Relaxed surfaces of Sb12GeO20 (I23)

Miller indices refer to the conventional cell with roughly a = 10.1 Å. A slab's termination, or an adsorbate's site, needn't be the most stable one. Unless it was free, the lattice is the bulk crystal's, which may come from another functional.

A (211) slab (3 Ge, 60 O and 36 Sb atoms), relaxed in r2SCAN with the first 35 atoms held:
99
Lattice="8.6305 0 0 0 14.0936 0 0 0 26.3244" pbc="T T F"
Sb 2.708 5.654 11.048
O 8.016 12.104 11.208
Sb 8.531 1.064 11.332
Sb 7.928 4.63 11.684
O 5.139 6.378 11.744
O 2.287 1.446 12.294
Sb 0.971 8.439 12.276
O 2.287 12.648 12.294
O 8.016 2.658 12.367
O 3.322 4.4 12.6
O 7.984 9.458 12.75
Sb 3.847 10.613 12.728
Ge 2.877 0 13.129
O 4.648 0 13.129
O 8.182 0 13.129
O 0.445 5.305 13.136
Sb 8.531 12.006 13.106
Sb 5.584 2.417 13.342
O 5.107 9.036 13.265
O 2.23 9.694 13.373
O 6.199 4.389 13.652
O 6.57 11.683 13.749
Sb 5.052 5.983 13.793
Sb 2.175 3.481 13.91
O 6.862 7.047 14.062
Sb 6.724 9.135 14.384
O 3.985 2.715 14.697
O 3.985 11.378 14.697
O 2.287 0 14.799
O 0.817 7.716 14.8
Sb 8.531 1.024 14.949
O 6.57 1.742 14.907
Sb 8.461 6.022 14.998
Sb 5.584 12.701 15.116
O 2.262 5.058 15.277
Sb 5.115 11.581 7.252
O 3.298 12.323 7.275
O 5.551 5.329 7.39
Sb 5.85 7.29 7.363
O 7.688 7.685 8.022
O 4.851 9.909 8.245
Sb 6.678 1.321 8.491
O 5.239 2.624 8.635
O 0.726 11.419 8.573
Sb 1.01 3.633 8.726
O 5.912 12.623 8.741
O 8.105 5.052 8.78
Sb 2.168 12.83 8.827
Sb 5.528 4.601 9.215
Ge 8.614 6.7 9.18
O 5.127 7.163 9.203
Sb 3.025 9.589 9.185
O 8.059 2.464 9.331
O 1.704 6.752 9.264
O 1.999 1.982 9.487
O 3.535 4.556 9.634
Sb 8.16 10.61 9.849
O 3.234 11.493 9.843
O 3.898 0.085 9.967
O 6.542 0.615 10.414
Sb 3.57 1.979 10.552
Sb 5.329 12.98 10.619
O 1.137 4.272 10.746
O 7.98 7.005 10.819
O 1.079 9.729 10.754
Sb 5.72 8.082 10.871
O 3.803 8.962 10.91
Sb 2.66 8.269 15.348
Sb 2.179 11.827 15.603
O 7.944 13.429 15.864
O 2.201 9.835 16.375
Sb 3.899 1.38 16.544
O 4.789 5.95 16.731
O 2.161 2.429 16.789
O 6.314 11.483 16.75
O 5.456 8.773 16.894
Sb 6.687 3.49 16.988
Sb 2.78 5.007 17.172
O 3.251 12.427 17.155
O 7.986 1.945 17.332
O 2.269 7.079 17.295
O 4.987 2.728 17.479
Ge 5.431 7.199 17.73
Sb 0.119 9.607 17.759
O 0.501 11.573 17.772
Sb 7.752 12.998 17.788
O 0.7 4.8 17.9
O 7.115 6.87 18.144
Sb 5.433 10.343 18.144
O 0.901 14.081 18.177
Sb 1.053 2.07 18.385
O 3.317 0.8 18.586
O 6.835 4.066 18.913
Sb 2.579 13.135 18.855
O 7.173 10.027 18.969
O 4.419 7.709 19.128
O 1.512 9.209 19.145
Sb 8.073 5.493 19.243
Sb 2.442 7.5 19.257

A (310) slab (4 Ge, 80 O and 48 Sb atoms), relaxed in r2SCAN with the first 50 atoms held:
132
Lattice="9.9657 0 0 -4.9828 15.7571 0 0 0 26.8827" pbc="T T F"
O -3.063 13.82 11.143
O 3.584 3.745 11.197
O 1.022 7.596 11.219
Sb 4.75 9.951 11.187
O -0.175 13.191 11.381
Sb 0.233 15.117 11.446
O 2.344 0.968 11.562
O 7.621 1.299 11.672
Ge 0 6.303 11.866
O -2.344 11.306 12.059
O 2.344 11.638 12.17
Sb 5.215 13.246 12.285
O 4.808 15.172 12.351
Sb 4.75 2.655 12.544
O 1.022 5.01 12.512
O 3.584 8.861 12.534
O 1.92 14.543 12.588
Sb -1.737 9.398 12.652
O 6.381 8.751 12.866
O 8.046 3.874 13.08
Sb 1.737 9.251 13.094
O 0.175 2.068 13.235
O -1.022 6.949 13.159
Sb 8.168 0.329 13.296
Sb 1.797 0.77 13.443
Sb 6.78 5.533 13.44
O 5.158 4.235 13.647
Sb 3.185 5.974 13.587
O -1.022 15.111 13.724
O 3.063 2.429 13.803
Sb 1.737 12.809 13.789
O -3.584 13.309 14.017
Sb -1.737 12.662 14.23
Sb -0.233 3.648 14.338
O 1.92 7.517 14.294
O 3.584 13.199 14.349
O 6.005 1.293 14.37
O 4.808 6.888 14.532
Sb 5.215 8.814 14.597
O 2.344 10.422 14.713
O -2.344 10.753 14.823
Ge 4.983 0 15.017
O 2.638 5.004 15.211
O 7.327 5.335 15.321
Sb 0.233 6.943 15.437
O -0.175 8.869 15.502
O 8.567 2.558 15.686
O 6.903 8.24 15.74
Sb 4.75 12.109 15.696
O 1.022 14.464 15.664
Sb 2.51 12.514 6.478
O 4.405 12.196 6.85
Sb 8.556 2.444 7.088
Sb -3.052 9.733 7.309
O 9.361 0.645 7.36
O 2.347 14.178 7.456
O 2.03 10.992 7.737
O -1.351 10.287 8.025
Sb 3.324 9.435 8.119
O -0.026 3.34 8.21
O 6.987 7.986 8.174
Sb 4.703 0.339 8.28
O 7.609 4.4 8.273
O -3.6 13.616 8.283
O 7.202 1.561 8.353
Ge 5.164 12.383 8.435
Sb -0.344 5.285 8.518
O 2.227 7.905 8.571
O 5.9 10.776 8.709
Sb 3.177 15.543 8.738
Sb 5.795 3.989 8.874
O 5.186 5.865 9.041
O 3.778 1.781 9.232
O 1.57 5.228 9.302
Sb -0.395 9.104 9.332
O -1.451 14.822 9.258
Sb -3.364 15.087 9.608
O 1.061 15.334 9.565
O 4.18 12.671 9.831
Sb 6.445 7.149 9.891
O 4.901 8.417 9.99
O 3.039 10.168 10.009
Sb 2.611 6.642 10.097
Sb 1.953 11.948 10.22
Sb 2.285 2.636 10.279
O 0.219 10.716 10.342
Sb -1.626 12.194 10.44
O -0.944 5.632 10.48
O -1.884 8.986 10.659
O 6.451 3.741 10.79
Sb 8.294 3.101 11.159
Sb 3.311 3.202 15.723
O 1.469 2.562 16.093
O -1.884 13.074 16.224
O 4.039 0.671 16.403
Sb -1.626 9.866 16.443
O 0.219 11.344 16.54
Sb 7.268 3.667 16.604
Sb 1.953 10.112 16.663
Sb 2.611 15.417 16.786
O 3.039 11.891 16.874
O 4.901 13.643 16.892
Sb -3.521 14.91 16.992
O 4.18 9.389 17.052
O 1.061 6.726 17.317
Sb 6.602 6.973 17.275
O 6.553 1.075 17.581
O -1.451 7.238 17.624
Sb -0.395 12.956 17.55
O -1.205 4.522 17.651
O 0.203 0.438 17.842
Sb 0.812 2.314 18.009
Sb 3.177 6.517 18.145
O 5.9 11.284 18.173
O 2.227 14.155 18.311
Sb 4.639 1.018 18.365
Ge 5.164 9.677 18.447
O 2.22 4.741 18.53
O 2.626 1.903 18.61
Sb -0.28 5.964 18.603
O 6.366 8.444 18.599
O 4.957 2.963 18.673
O -2.979 14.074 18.708
Sb 3.324 12.625 18.763
O -1.351 11.773 18.858
O 2.03 11.068 19.146
O 2.347 7.882 19.427
O 4.378 5.658 19.523
Sb -3.052 12.327 19.574
Sb 3.573 3.859 19.795
O 4.405 9.864 20.032
Sb 2.51 9.545 20.405

A (211) slab (3 Ge, 60 O and 36 Sb atoms), relaxed in r2SCAN with the first 37 atoms held:
99
Lattice="8.6305 0 0 0 14.0936 0 0 0 27.0207" pbc="T T F"
O 8.016 12.104 11.208
Sb 8.531 1.064 11.332
Sb 7.928 4.63 11.684
O 5.139 6.378 11.744
O 2.287 1.446 12.294
Sb 0.971 8.439 12.276
O 2.287 12.648 12.294
O 8.016 2.658 12.367
O 3.322 4.4 12.6
O 7.984 9.458 12.75
Sb 3.847 10.613 12.728
Ge 2.877 0 13.129
O 4.648 0 13.129
O 8.182 0 13.129
O 0.445 5.305 13.136
Sb 8.531 12.006 13.106
Sb 5.584 2.417 13.342
O 5.107 9.036 13.265
O 2.23 9.694 13.373
O 6.199 4.389 13.652
O 6.57 11.683 13.749
Sb 5.052 5.983 13.793
Sb 2.175 3.481 13.91
O 6.862 7.047 14.062
Sb 6.724 9.135 14.384
O 3.985 2.715 14.697
O 3.985 11.378 14.697
O 2.287 0 14.799
O 0.817 7.716 14.8
Sb 8.531 1.024 14.949
O 6.57 1.742 14.907
Sb 8.461 6.022 14.998
Sb 5.584 12.701 15.116
O 2.262 5.058 15.277
Sb 2.777 8.11 15.401
Sb 2.175 11.677 15.753
O 8.016 13.425 15.812
O 5.475 5.45 7.269
Sb 5.655 7.486 7.28
O 7.54 7.804 7.821
Sb 4.736 11.499 7.977
O 5.191 9.694 8.28
Sb 6.649 1.404 8.5
O 5.213 2.671 8.623
O 8.285 5.196 8.553
Sb 1.057 3.659 8.689
O 0.758 11.747 8.831
Ge 8.438 6.866 9.019
Sb 5.511 4.763 9.095
O 1.525 7.293 9.115
O 6.13 12.347 9.121
O 5.062 7.104 9.154
O 8.059 2.546 9.254
Sb 2.485 9.069 9.251
O 2.029 1.945 9.472
O 3.538 4.643 9.597
O 3.441 11.587 9.569
Sb 8.011 10.737 9.737
Sb 2.029 12.911 9.972
O 3.991 0.082 10.12
O 6.573 0.718 10.476
Sb 3.569 2.049 10.591
O 7.777 7.135 10.622
O 1.078 9.75 10.627
O 1.144 4.327 10.661
Sb 5.617 8.084 10.825
O 3.527 8.687 10.855
Sb 5.504 13.121 10.964
Sb 2.779 5.649 11.119
O 5.316 5.822 16.169
O 2.438 9.759 16.405
O 6.185 11.404 16.587
Sb 3.941 1.329 16.729
O 5.488 8.596 16.704
O 2.213 2.35 16.877
Sb 6.662 3.536 16.903
O 2.473 7.148 17.142
O 7.999 1.891 17.2
O 3.276 12.385 17.196
Sb 2.74 5.056 17.337
Ge 5.744 6.939 17.423
O 5.039 2.711 17.551
Sb 8.591 9.44 17.634
O 7.518 6.826 17.739
O 0.535 11.468 17.668
O 0.769 4.469 17.756
Sb 7.921 12.99 17.78
Sb 5.323 10.196 17.922
O 0.982 14.048 18.192
Sb 0.915 2.284 18.349
O 3.575 0.662 18.667
O 6.998 4.144 18.75
O 4.756 6.892 18.825
O 7.037 9.938 18.788
Sb 2.628 13.119 18.923
O 1.024 8.807 19.077
Sb 8.306 5.577 19.161
Sb 2.8 7.761 19.245
O 2.002 6.009 19.332

A (110) slab (2 Ge, 40 O and 24 Sb atoms), relaxed in r2SCAN with the first 28 atoms held:
66
Lattice="8.6305 0 0 -2.8768 8.1369 0 0 0 28.4591" pbc="T T F"
O -0.615 6.752 11.375
Sb 5.584 1.869 11.73
Sb 2.175 0.664 11.77
Sb 5.584 6.055 12.099
O 2.287 3.234 12.152
O 6.199 0.006 12.448
O -0.615 2.148 12.695
Sb -0.099 4.046 12.794
O 6.57 4.688 13.117
Sb 2.175 6.692 13.123
O 3.322 0.522 13.364
O 3.985 5.636 13.421
O -2.432 7.608 13.353
Sb 3.847 3.667 14.187
Sb 7.928 0.781 14.272
O 1.108 1.568 15.038
O 2.23 4.312 15.106
O 2.262 7.375 15.095
Sb 2.708 0.213 15.336
O -0.647 3.689 15.342
Sb 6.724 5.323 15.665
O 5.107 4.205 15.764
O 3.694 1.778 16.011
O 5.163 7.302 16.307
Sb 0.971 3.215 16.36
Sb 5.654 1.82 16.729
Sb 2.777 6.34 16.689
O 0.817 5.739 17.084
Sb -2.307 7.287 7.512
O 4.31 6.019 7.798
O 7.83 0.403 8.189
O -1.241 3.527 8.234
Sb 5.382 4.267 8.44
O 1.922 7.691 8.359
O 2.004 0.105 8.61
Sb 3.62 1.225 8.559
O 6.487 5.906 9.01
Sb 3.577 7.251 9.228
O 2.351 2.923 9.256
Sb -0.375 2.249 9.381
Sb 0.024 5.77 9.734
O 6.426 1.656 10.021
O 4.607 4.117 10.415
Ge 2.794 3.916 10.605
O 2.102 5.541 10.58
O 3.929 0.984 10.68
O -0.491 4.107 10.799
O -1.718 4.974 17.66
O 2.495 8.101 17.779
O -1.23 7.897 17.88
Ge 5.638 8.008 17.854
O -0.531 1.647 18.044
O 5.173 2.542 18.438
Sb -0.322 6.014 18.725
Sb 5.122 4.464 19.078
Sb 2.767 1.721 19.231
O 4.849 7.26 19.203
O 0.528 4.016 19.449
O 2.308 5.993 19.849
Sb 2.825 7.89 19.9
Sb -0.648 2.428 20.019
O 3.733 0.307 20.1
O 6.616 4.074 20.225
O 3.524 3.448 20.27
O 1.361 2.002 20.661
Sb 1.886 4.322 20.947

A (301) slab (4 Ge, 80 O and 48 Sb atoms), relaxed in r2SCAN with the first 66 atoms held:
132
Lattice="9.9657 0 0 4.9828 15.7571 0 0 0 28.4973" pbc="T T F"
O 6.005 2.505 11.38
O 12.604 15.564 11.374
O 6.903 5.58 11.459
O 5.158 11.236 11.59
O 7.327 15.453 11.705
Sb 1.797 1.577 11.903
O 3.961 4.445 12.026
Sb 5.215 6.723 12.033
O 6.381 8.454 11.969
O 8.046 10.669 11.95
O 9.791 5.818 12.087
O 3.584 8.786 12.08
Sb 9.733 11.927 12.177
Sb 8.168 1.43 12.344
Sb 11.703 8.226 12.47
Sb 8.229 8.668 12.617
Ge 4.983 3.151 12.673
Sb 13.212 13.392 12.729
Sb 6.72 13.834 12.876
Sb 8.168 4.873 13.002
Sb 4.75 10.133 13.169
O 9.791 0.485 13.258
O 3.961 1.858 13.32
O 8.567 13.274 13.266
Sb 10.198 15.337 13.313
Sb 1.797 4.726 13.443
O 13.029 11.391 13.396
O 11.364 13.606 13.377
O 2.344 6.607 13.641
O 10.14 10.824 13.756
O 6.903 0.723 13.887
O 6.005 3.798 13.966
O 7.621 6.496 13.972
O 7.621 9.261 14.525
O 6.005 11.959 14.531
O 6.903 15.034 14.61
O 10.14 4.933 14.741
O 12.31 9.15 14.857
O 1.399 2.151 15.121
O 3.063 4.366 15.102
Sb 11.763 11.031 15.054
Sb 0.233 0.42 15.184
O 8.567 2.483 15.231
O 13.926 13.899 15.178
O 9.791 15.272 15.239
Sb 4.75 5.624 15.328
Sb 8.168 10.884 15.496
Sb 6.72 1.923 15.621
Sb 3.246 2.365 15.768
Ge 4.983 12.606 15.824
Sb 8.229 7.09 15.88
Sb 11.703 7.531 16.027
Sb 8.168 14.327 16.153
Sb 9.733 3.83 16.321
O 3.584 6.971 16.418
O 9.791 9.939 16.41
O 8.046 5.089 16.547
O 6.381 7.303 16.528
Sb 5.215 9.034 16.465
O 3.961 11.313 16.471
Sb 11.763 14.18 16.594
O 7.327 0.304 16.792
O 5.158 4.521 16.908
O 6.903 10.177 17.039
O 2.638 0.194 17.124
O 6.005 13.252 17.117
Sb 6.313 1.509 7.229
O 6.758 3.254 7.909
O 4.532 1.354 8.008
Sb 10.296 12.55 7.965
O 12.056 11.76 8.191
O 11.106 8.463 8.312
O 2.576 5.911 8.4
O 7.909 14.805 8.68
O 7.253 0.801 8.804
O 9.417 10.977 8.926
O 5.776 12.386 8.854
Sb 2.949 7.704 9.016
O 10.796 14.09 9.128
Sb 10.084 2.845 9.292
Ge 10.243 9.494 9.431
Sb 12.672 14.767 9.498
Sb 6.288 14.151 9.567
Sb 4.075 0.376 9.663
Sb 3.338 4.56 9.725
Sb 6.559 3.921 9.821
Sb 13.069 11.149 9.779
O 2.684 1.796 10.095
O 8.509 3.754 10.107
O 11.273 4.269 10.18
Sb 9.925 6.288 10.171
O 4.358 6.423 10.235
Sb 6.67 11.064 10.213
O 9.227 8.363 10.324
O 11.483 10.107 10.576
O 10.023 1.526 10.728
O 11.753 7.118 10.693
O 7.355 12.899 10.776
O 12.605 12.734 10.864
O 2.639 3.023 17.633
O 7.355 2.858 17.721
O 11.753 8.639 17.804
O 10.023 14.231 17.769
O 11.483 5.65 17.922
O 9.227 7.394 18.173
Sb 6.67 4.693 18.285
O 4.358 9.334 18.262
Sb 9.925 9.469 18.327
O 11.273 11.488 18.317
O 8.509 12.003 18.39
O 12.65 13.961 18.402
Sb 3.103 4.609 18.718
Sb 6.559 11.836 18.676
Sb 13.304 11.197 18.772
Sb 14.041 15.381 18.834
Sb 6.288 1.606 18.93
Sb 2.706 0.99 19
Ge 10.243 6.263 19.066
Sb 10.084 12.913 19.205
O 0.83 1.667 19.369
Sb 2.949 8.053 19.482
O 5.776 3.371 19.644
O 9.417 4.78 19.572
O 7.253 14.957 19.693
O 7.909 0.952 19.818
O 12.542 9.846 20.098
O 11.106 7.294 20.186
O 2.09 3.997 20.306
Sb 10.296 3.207 20.532
O 14.497 14.403 20.489
O 6.758 12.503 20.589
Sb 6.313 14.248 21.268
